Relaxed structures: Fm-3m Pt(100) on Fm-3m HoS(100)

10 cells of Pt(100) on 5 of HoS(100), with [021] along [01-3]; the film is strained by −1.9% and −1.9% in the plane and +3.0% along its normal. The learned potential PET-MAD placed the film on the substrate, for up to three pairs of terminations. DFT then relaxed up to 6 Å on each side of the interface, with the rest of the substrate held and the rest of the film rigid, and the same atoms of each slab alone.

The interface (Ho25Pt60S25), relaxed in r2SCAN+rVV10:
110
Lattice="3.8588 7.7177 0 -7.7177 3.8588 0 0 0 38.4" pbc="T T F"
S -1.93 1.932 6.976
S -5.789 5.791 6.976
S -1.93 5.791 6.976
S 1.929 5.791 6.976
S -1.93 9.649 6.976
Ho 0 0.002 7.29
Ho -3.859 3.86 7.29
Ho 0 3.86 7.29
Ho -3.859 7.719 7.29
Ho 0 7.719 7.29
S -0.001 0.001 9.925
Ho -1.929 1.929 9.853
S -3.86 3.86 9.925
S -0.001 3.86 9.925
Ho -5.788 5.788 9.853
Ho -1.929 5.788 9.853
Ho 1.929 5.788 9.853
S -3.86 7.719 9.925
S -0.001 7.719 9.925
Ho -1.929 9.647 9.853
Ho 0 0 12.642
S -1.929 1.929 12.642
Ho -3.859 3.859 12.642
Ho 0 3.859 12.642
S -5.788 5.788 12.642
S -1.929 5.788 12.642
S 1.929 5.788 12.642
Ho -3.859 7.718 12.642
Ho 0 7.718 12.642
S -1.929 9.647 12.642
S 0 0 15.409
S -3.861 3.858 15.403
S 0 3.86 15.402
Ho -5.79 5.791 15.414
Ho -1.93 5.788 15.436
Ho 1.932 5.786 15.413
S -3.859 7.717 15.402
S 0.003 7.717 15.404
Ho -1.929 1.933 15.468
Ho -1.929 9.642 15.459
S -1.953 1.965 18.111
S -5.826 5.771 18.057
S -1.935 5.784 18.073
S 1.964 5.81 18.056
S -1.898 9.609 18.102
Ho -3.91 3.924 19.02
Ho 0.036 7.647 19.017
Ho -3.85 11.566 19.011
Ho 0.079 3.926 19.119
Ho -3.934 7.663 19.136
Pt 2.182 5.264 21.177
Pt -5.946 6.403 21.178
Pt -6.286 3.702 21.318
Pt -0.529 5.68 21.252
Pt -3.229 5.975 21.261
Pt 2.535 7.964 21.34
Pt -0.949 2.934 21.385
Pt -2.806 8.73 21.35
Pt -3.62 3.303 21.526
Pt -0.132 8.359 21.514
Pt 0.654 4.091 23.295
Pt -4.406 7.573 23.281
Pt -4.017 10.263 23.348
Pt 0.263 1.393 23.358
Pt -2.044 4.496 23.41
Pt -4.778 4.909 23.389
Pt 1.019 6.754 23.389
Pt -1.712 7.169 23.399
Pt -2.435 1.759 23.481
Pt -1.327 9.901 23.47
Pt -0.881 2.929 25.405
Pt -3.607 3.34 25.433
Pt -6.323 3.729 25.408
Pt 2.164 5.235 25.373
Pt -0.523 5.621 25.397
Pt -3.232 6.044 25.396
Pt -5.918 6.425 25.375
Pt 2.565 7.929 25.411
Pt -0.155 8.323 25.432
Pt -2.876 8.733 25.399
Pt 0.244 1.393 27.404
Pt -2.458 1.779 27.404
Pt 0.629 4.094 27.404
Pt -2.072 4.48 27.404
Pt -4.773 4.866 27.404
Pt 1.015 6.795 27.404
Pt -1.686 7.181 27.404
Pt -4.387 7.567 27.404
Pt -1.3 9.882 27.404
Pt -4.001 10.268 27.404
Pt -0.915 2.936 29.422
Pt -3.616 3.322 29.422
Pt -6.317 3.708 29.422
Pt 2.172 5.251 29.422
Pt -0.529 5.637 29.422
Pt -3.23 6.023 29.422
Pt -5.931 6.409 29.422
Pt 2.558 7.952 29.422
Pt -0.143 8.338 29.422
Pt -2.844 8.724 29.422
Pt 0.244 1.394 31.391
Pt -2.458 1.78 31.391
Pt 0.63 4.096 31.391
Pt -2.072 4.481 31.391
Pt -4.773 4.867 31.391
Pt 1.015 6.797 31.391
Pt -1.686 7.183 31.391
Pt -4.387 7.569 31.391
Pt -1.3 9.884 31.391
Pt -4.001 10.27 31.391

The strained slab of Fm-3m Pt(100) alone (Pt60), relaxed in r2SCAN+rVV10:
60
Lattice="3.8588 7.7177 0 -7.7177 3.8588 0 0 0 23.04" pbc="T T F"
Pt -0.907 2.934 6.546
Pt -3.608 3.32 6.546
Pt -6.309 3.706 6.546
Pt 2.181 5.25 6.546
Pt -0.521 5.635 6.546
Pt -3.222 6.021 6.546
Pt -5.923 6.407 6.546
Pt 2.567 7.951 6.546
Pt -0.135 8.337 6.546
Pt -2.836 8.722 6.546
Pt 0.251 1.39 8.515
Pt -2.45 1.776 8.515
Pt 0.637 4.091 8.515
Pt -2.064 4.477 8.515
Pt -4.766 4.863 8.515
Pt 1.023 6.792 8.515
Pt -1.679 7.178 8.515
Pt -4.38 7.564 8.515
Pt -1.293 9.879 8.515
Pt -3.994 10.265 8.515
Pt -0.907 2.932 10.521
Pt -3.608 3.318 10.521
Pt -6.31 3.704 10.521
Pt 2.18 5.248 10.521
Pt -0.521 5.634 10.521
Pt -3.223 6.02 10.521
Pt -5.924 6.405 10.521
Pt 2.566 7.949 10.521
Pt -0.135 8.335 10.521
Pt -2.837 8.721 10.521
Pt 0.251 1.388 12.526
Pt -2.451 1.774 12.526
Pt 0.636 4.089 12.526
Pt -2.065 4.475 12.526
Pt -4.766 4.861 12.526
Pt 1.022 6.791 12.526
Pt -1.679 7.177 12.526
Pt -4.38 7.562 12.526
Pt -1.293 9.878 12.526
Pt -3.994 10.264 12.526
Pt -0.908 2.931 14.545
Pt -3.609 3.317 14.545
Pt -6.31 3.703 14.545
Pt 2.179 5.247 14.545
Pt -0.522 5.633 14.545
Pt -3.223 6.018 14.545
Pt -5.924 6.404 14.545
Pt 2.565 7.948 14.545
Pt -0.136 8.334 14.545
Pt -2.837 8.72 14.545
Pt 0.251 1.39 16.514
Pt -2.451 1.776 16.514
Pt 0.637 4.091 16.514
Pt -2.065 4.477 16.514
Pt -4.766 4.863 16.514
Pt 1.022 6.792 16.514
Pt -1.679 7.178 16.514
Pt -4.38 7.564 16.514
Pt -1.293 9.879 16.514
Pt -3.994 10.265 16.514
